Relaxed surfaces of CaCu2O4 (I41/a)

Miller indices refer to the conventional cell with roughly a = 5.7 Å, c = 9.4 Å. A slab's termination, or an adsorbate's site, needn't be the most stable one. Unless it was free, the lattice is the bulk crystal's, which may come from another functional.

A (211) slab (10 Ca, 20 Cu and 40 O atoms), relaxed in r2SCAN+U with the first 21 atoms held:
70
Lattice="6.196 0 0 -1.6838 10.0326 0 0 0 26.7539" pbc="T T F"
O 0 2.951 11.242
O 3.535 7.836 11.411
O 4.273 5.271 11.536
Ca 1.65 9.407 11.511
O 2.159 1.503 11.857
Cu 0.943 3.985 12.435
O -0.274 6.467 13.013
O 3.809 2.698 13.334
Ca 4.748 8.596 13.358
O 4.547 0.134 13.458
O 1.885 5.018 13.628
Cu 2.256 1.772 13.666
Cu 5.354 1.772 13.666
Cu 1.414 6.788 13.666
O 0.943 8.558 13.705
O -0.035 3.41 13.874
O 0.704 0.846 13.998
Ca 4.277 4.981 13.974
O 3.102 7.11 14.319
Cu 1.886 9.592 14.897
O 2.353 2.041 15.476
O 5.077 4.203 7.717
Cu 3.597 3.225 7.95
O 2.65 4.907 7.983
O 0.194 1.466 8.405
Cu 4.278 5.636 8.506
O -0.719 8.918 8.501
Ca 1.234 7.441 8.583
Cu 1.755 0.535 8.697
Cu 4.883 0.611 8.816
O 3.506 7.228 8.91
O 1.666 9.667 8.919
O 2.572 2.164 8.983
Ca 0.774 3.746 9.046
O -0.324 5.927 9.353
Cu 4.501 8.375 9.956
O 4.952 0.872 10.64
O 1.19 7.143 10.901
Ca 3.769 2.973 11.03
O 1.928 4.553 10.992
O -0.735 9.441 11.127
Cu 0.471 1.176 11.218
Cu -0.359 6.204 11.198
Cu 2.74 6.196 11.187
Ca 1.198 4.172 15.835
O 4.769 8.292 15.763
O -0.692 5.729 15.925
O 4.496 0.594 16.095
Cu 4.027 2.363 16.119
Cu 0.113 7.368 16.131
Cu 3.215 7.393 16.138
O 3.562 4.136 16.161
O 0.929 9.005 16.328
Ca 0.719 0.515 16.505
O 1.668 6.444 16.457
O 5.744 2.678 16.699
Cu 4.505 5.172 17.372
O 3.328 7.689 17.958
O 1.941 1.365 18.308
Ca 2.037 9.828 18.333
O 1.139 3.869 18.39
Cu -0.376 2.898 18.493
O -0.715 6.184 18.534
Cu 2.719 2.966 18.615
Cu -1.133 7.967 18.587
O 4.491 9.665 18.552
O 3.495 4.631 18.798
Ca 1.603 6.198 18.78
O 4.303 2.081 18.912
O 0.569 8.226 19.126

A (110) slab (12 Ca, 24 Cu and 48 O atoms), relaxed in r2SCAN+U:
84
Lattice="8.0683 0 0 0 9.4056 0 0 0 27.1225" pbc="T T F"
Ca 2.698 1.141 7.738
O 1.661 3.1 7.84
O 5.501 7.792 7.856
O 4.155 5.296 7.963
O 0.629 0.641 8.072
Cu 0.049 2.337 8.488
Cu 3.927 7.039 8.472
Cu 6.123 9.304 8.548
Cu 2.167 4.68 8.559
O 3.311 8.714 8.933
O 6.467 1.651 8.962
O 7.485 3.993 8.994
O 2.379 6.36 9.147
Ca 5.139 3.686 9.497
Ca 0.946 8.219 9.571
O 3.576 1.69 9.811
O 7.617 6.351 9.98
O 6.737 8.692 10.134
O 2.706 3.99 10.237
Cu 4.023 0.022 10.481
Cu 6.034 7.042 10.537
Cu 2.026 2.351 10.594
Cu 0.028 4.69 10.572
O 1.351 0.687 10.991
O 5.349 5.43 11.027
O 4.46 7.774 11.165
O 0.473 3.041 11.257
Ca 7.063 1.206 11.526
Ca 3.003 5.899 11.576
O 5.594 3.078 11.842
O 1.534 7.76 11.878
O 4.716 0.72 12.026
O 0.676 5.399 12.141
Cu 4.046 2.361 12.522
Cu 2.014 9.4 12.546
Cu 6.055 4.709 12.562
Cu 8.06 7.049 12.568
O 3.372 3.997 13.026
O 7.381 8.699 13.015
O 2.502 1.645 13.209
O 6.512 6.347 13.256
Ca 5.027 8.235 13.528
Ca 1.024 3.532 13.594
O 7.608 1.644 13.867
O 3.549 6.348 13.913
O 6.739 3.996 14.107
O 2.679 8.7 14.096
Cu 8.064 0.006 14.56
Cu 6.059 2.346 14.555
Cu 4.037 4.698 14.576
Cu 2.005 7.064 14.601
O 5.375 0.696 14.981
O 1.335 5.422 15.096
O 4.517 3.057 15.245
O 0.457 7.781 15.28
Ca 3.048 1.196 15.546
Ca 7.057 5.909 15.597
O 5.578 7.744 15.865
O 1.591 3.071 15.957
O 0.702 0.727 16.095
O 4.701 5.39 16.132
Cu 4.025 7.054 16.529
Cu 0.017 2.339 16.585
Cu 2.028 4.724 16.641
Cu 6.024 9.393 16.551
O 3.346 8.693 16.886
O 7.383 3.989 16.989
O 6.503 1.648 17.142
O 2.475 6.393 17.312
Ca 5.105 3.517 17.551
Ca 0.912 8.389 17.626
O 3.672 1.658 17.976
O 6.635 8.696 18.129
O 2.74 4.011 18.189
O 7.653 6.354 18.161
Cu 7.997 4.602 18.575
Cu 6.002 7.039 18.634
Cu 3.884 9.382 18.563
Cu 2.124 2.336 18.651
O 5.422 5.343 19.051
O 1.896 0.593 19.159
O 0.55 3.089 19.267
O 4.39 7.803 19.283
Ca 3.354 5.844 19.384

A (211) slab (10 Ca, 20 Cu and 40 O atoms), relaxed in r2SCAN+U with the first 27 atoms held:
70
Lattice="6.196 0 0 -1.6838 10.0326 0 0 0 27.0114" pbc="T T F"
Cu 3.569 2.803 11.536
O 2.353 5.286 12.114
O 0.239 1.517 12.435
Ca 1.179 7.414 12.459
O -0.706 8.985 12.559
O 4.512 3.837 12.729
Cu 1.785 0.591 12.767
Cu 4.883 0.591 12.767
Cu 4.041 5.607 12.767
O 3.57 7.377 12.805
O 2.592 2.229 12.975
Ca 0.707 3.8 13.075
O 1.646 9.697 13.099
O -0.467 5.928 13.42
Cu 4.512 8.41 13.998
O 4.979 0.86 14.577
Ca 3.805 2.989 14.922
O 1.182 7.124 14.897
O 1.921 4.559 15.022
Cu 0.471 1.181 15.229
Cu -0.37 6.198 15.229
Cu 2.728 6.198 15.229
O -0.741 9.444 15.191
O 0 2.951 15.268
O 3.535 7.836 15.437
Ca 1.65 9.407 15.537
O 4.273 5.271 15.562
O 2.764 0.278 7.45
O 1.886 7.752 7.591
O 0.961 2.695 7.843
Ca 3.814 6.433 7.767
Cu 2.65 9.44 7.816
Cu 0.71 4.394 7.917
O -0.084 6.033 7.928
Cu -0.437 9.537 7.928
O 5.112 1.017 8.063
O 4.246 8.575 8.092
Ca 3.258 2.387 8.26
O 2.425 4.695 8.46
Cu 0.89 7.205 9.021
O -0.289 9.701 9.737
Ca 0.179 1.797 9.93
O 3.847 5.974 10.038
O 4.552 3.382 10.074
O 1.887 8.225 10.214
Cu -0.806 5.014 10.298
Cu 2.319 5.009 10.307
Cu 1.421 9.996 10.332
O 2.617 1.735 10.38
O -0.026 6.655 10.508
O 0.751 4.085 10.58
Ca 4.264 8.255 10.669
O 4.787 0.299 10.963
O 2.146 1.552 15.853
Cu 0.957 3.965 16.469
O -0.232 6.397 17.06
O 3.847 2.701 17.328
Ca 4.727 8.534 17.388
O 4.618 0.099 17.539
O 1.952 4.948 17.633
Cu 2.293 1.788 17.691
Cu 5.387 1.783 17.742
Cu 1.503 6.697 17.703
O 0.939 8.419 17.797
O -0.012 3.408 17.909
Ca 4.26 4.949 17.901
O 0.745 0.846 17.997
O 3.199 7.013 18.254
Cu 1.568 9.827 18.671
O 2.958 1.376 19.369

A (101) slab (6 Ca, 12 Cu and 24 O atoms), relaxed in r2SCAN+U with the first 16 atoms held:
42
Lattice="5.7052 0 0 -2.8526 5.5003 0 0 0 29.0872" pbc="T T F"
O 0.617 2.6 11.821
O 0.147 5.006 12.388
O 3.469 3.81 12.555
Ca 4.279 1.536 12.672
Cu -1.426 5.292 13.282
Ca 1.426 3.547 13.892
O 2.236 1.273 14.009
O 5.558 0.077 14.176
O -0.617 2.483 14.743
O 0.147 4.737 15.561
Cu 0 1.062 15.721
Cu 2.853 1.062 15.721
Cu -1.426 3.812 15.721
O 2.706 2.887 15.881
O -2.236 5.141 16.699
O 0.147 2.047 17.266
O 3.032 2.392 7.615
O 0.685 1.157 7.797
Ca -1.615 4.464 7.975
Cu 1.454 2.674 8.43
Ca 4.327 1.084 9.036
O 2.163 4.245 9.141
O -0.171 3.068 9.254
O -0.599 5.445 9.865
O 2.999 2.207 10.711
Cu 1.431 1.273 10.845
Cu 0.001 4.022 10.83
Cu 2.829 4.032 10.853
O -0.146 0.354 11.024
O 3.462 0.846 17.436
Ca 1.425 4.1 17.528
Cu 4.269 2.333 18.123
O -0.651 3.869 18.79
Ca 1.379 0.601 18.873
O 2.655 2.591 18.947
O 2.205 5.034 19.713
O 0.058 1.852 20.449
Cu 2.752 3.516 20.524
Cu -0.123 3.628 20.521
Cu 4.252 0.856 20.695
O -0.152 5.381 20.873
O 3.511 2.297 21.524

A (001) slab (6 Ca, 12 Cu and 24 O atoms), relaxed in r2SCAN+U:
42
Lattice="5.7052 0 0 0 5.7052 0 0 0 29.1284" pbc="T T F"
Cu 2.851 1.359 8.12
O 4.416 0.486 8.239
O 1.286 2.233 8.239
Ca 5.704 4.212 8.71
O 3.831 2.799 8.92
O 1.872 5.625 8.921
Cu 4.433 1.345 9.875
Cu 1.27 1.375 9.876
O 0.807 2.992 10.59
O 4.897 5.433 10.59
Ca 2.852 4.213 10.951
O 1.559 0.515 11.479
O 4.145 2.205 11.479
Cu 5.702 2.818 12.227
Cu 0.002 5.608 12.227
O 1.585 3.416 12.916
O 4.119 5.01 12.916
Ca 2.852 1.36 13.366
O 0.807 0.085 13.866
O 4.897 2.636 13.865
Cu 1.426 4.213 14.564
Cu 4.278 4.213 14.564
O 3.66 0.085 15.263
O 2.044 2.636 15.263
Ca 5.705 1.36 15.763
O 4.437 3.416 16.212
O 1.267 5.01 16.212
Cu 2.849 2.818 16.901
Cu 2.855 5.608 16.901
O 4.412 0.515 17.649
O 1.292 2.205 17.65
Ca 5.704 4.213 18.178
O 3.659 2.992 18.539
O 2.045 5.433 18.539
Cu 1.58 1.345 19.253
Cu 4.123 1.375 19.253
O 0.978 2.799 20.208
O 4.724 5.625 20.207
Ca 2.851 4.212 20.419
O 1.563 0.486 20.89
O 4.139 2.233 20.89
Cu 5.704 1.359 21.009

A (211) slab (20 Ca, 40 Cu and 80 O atoms), relaxed in r2SCAN+U:
140
Lattice="10.1729 0 0 2.051 12.2212 0 0 0 27.3322" pbc="T T F"
O 5.396 6.575 7.726
Cu 4.753 8.221 7.949
O 6.523 8.828 7.957
O 5.928 2.898 8.17
O 2.427 5.667 8.437
O 3.444 11.798 8.413
Ca 8.099 3.6 8.538
O 9.946 5.35 8.541
Cu 6.954 7.085 8.51
O 10.967 11.391 8.514
Ca 9.162 9.8 8.598
Cu 5.873 1.187 8.74
Cu 1.268 4.273 8.733
Cu 2.296 10.381 8.701
O 4.091 0.992 8.767
Cu 0.863 1.221 8.847
O 7.706 1.339 8.805
Cu 1.799 7.273 8.846
Ca 4.588 4.577 8.913
O 8.634 7.581 8.941
O 11.307 8.958 8.926
O 10.3 2.861 8.974
O 2.681 3.193 8.98
O 3.774 9.315 8.967
Ca 5.617 10.987 9.098
O 6.958 5.464 9.33
O 7.934 11.637 9.355
Cu 8.563 0.241 9.961
Cu 9.565 6.389 9.994
O 1.034 1.06 10.649
O 2.103 7.203 10.641
Ca 3.374 1.881 10.817
O 7.879 3.739 10.891
O 8.882 9.857 10.894
O 5.222 3.459 10.986
Ca 4.361 8.001 11.025
O 6.209 9.566 10.982
Cu 6.692 2.371 11.193
O 10.469 5.284 11.168
Cu 2.129 5.446 11.199
Cu 7.196 5.421 11.159
O 3.958 5.613 11.187
Cu 7.692 8.482 11.181
O 11.474 11.353 11.169
Cu 3.116 11.539 11.236
Cu 8.215 11.541 11.188
O 4.941 11.723 11.257
O 8.176 1.311 11.405
O 5.521 1.005 11.536
Ca 10.034 2.946 11.516
O 6.513 7.107 11.462
O 9.18 7.432 11.457
Ca 11.038 9.044 11.549
O 2.165 3.729 11.835
O 3.158 9.831 11.886
Cu 4.808 4.521 12.408
Cu 5.825 10.627 12.435
O 7.442 5.311 12.978
O 8.473 11.413 13.005
O 3.059 1.901 13.312
Ca 8.714 0.007 13.366
Ca 9.729 6.123 13.366
O 4.084 8.023 13.368
O 0.406 1.611 13.456
O 1.43 7.712 13.48
O 5.662 3.421 13.612
Cu 2.409 3.586 13.636
O 6.688 9.518 13.62
Cu 1.887 0.537 13.666
Cu 7.485 3.597 13.658
O 9.309 3.777 13.712
Cu 2.912 6.648 13.666
Cu 3.415 9.709 13.696
Cu 8.513 9.698 13.674
O 10.335 9.874 13.72
O 4.395 5.583 13.852
O 5.419 11.685 13.877
Ca 5.233 1.067 13.967
O 1.741 5.272 13.964
Ca 6.269 7.172 13.966
O 2.766 11.394 14.02
O 7.524 1.882 14.328
O 8.556 7.984 14.354
Cu 10.173 2.668 14.897
Cu 11.19 8.775 14.925
O 2.666 3.464 15.446
O 3.66 9.566 15.497
O 8.426 0.069 15.797
Ca 4.96 4.251 15.783
Ca 5.964 10.349 15.817
O 6.817 5.863 15.875
O 9.485 6.188 15.871
O 7.821 11.984 15.927
O 0.884 1.572 16.075
Cu 2.709 1.756 16.097
Cu 7.783 1.754 16.144
O 1.867 7.682 16.145
Cu 3.696 7.849 16.133
Cu 9.305 10.924 16.139
O 4.523 1.942 16.164
Cu 8.306 4.813 16.151
Cu 8.802 7.874 16.173
O 5.528 8.011 16.164
Ca 1.464 5.294 16.307
O 10.776 9.836 16.346
O 7.116 3.438 16.439
O 9.789 3.729 16.35
O 8.119 9.556 16.441
Ca 2.451 11.414 16.516
O 2.74 0.014 16.683
O 3.722 6.092 16.691
Cu 6.433 6.906 17.338
Cu 5.383 0.833 17.371
O 8.064 1.659 17.977
O 9.039 7.831 18.002
Ca 10.381 2.308 18.234
O 2.051 3.98 18.365
O 4.691 4.337 18.406
O 7.363 5.714 18.391
Ca 11.409 8.718 18.419
O 3.143 10.103 18.352
O 5.698 10.434 18.358
Cu 4.026 6.022 18.486
O 8.292 11.956 18.527
Cu 4.962 12.074 18.485
O 9.855 0.082 18.565
Cu 3.529 2.914 18.631
Cu 4.556 9.022 18.599
Cu 10.125 12.108 18.593
Ca 6.835 3.495 18.734
O 5.03 1.904 18.818
Cu 9.043 6.21 18.823
O 6.052 7.945 18.791
Ca 7.899 9.695 18.795
O 2.381 1.498 18.92
O 3.398 7.628 18.895
O 10.07 10.397 19.162
O 9.475 4.467 19.375
Cu 1.072 5.074 19.383
O 10.602 6.72 19.606
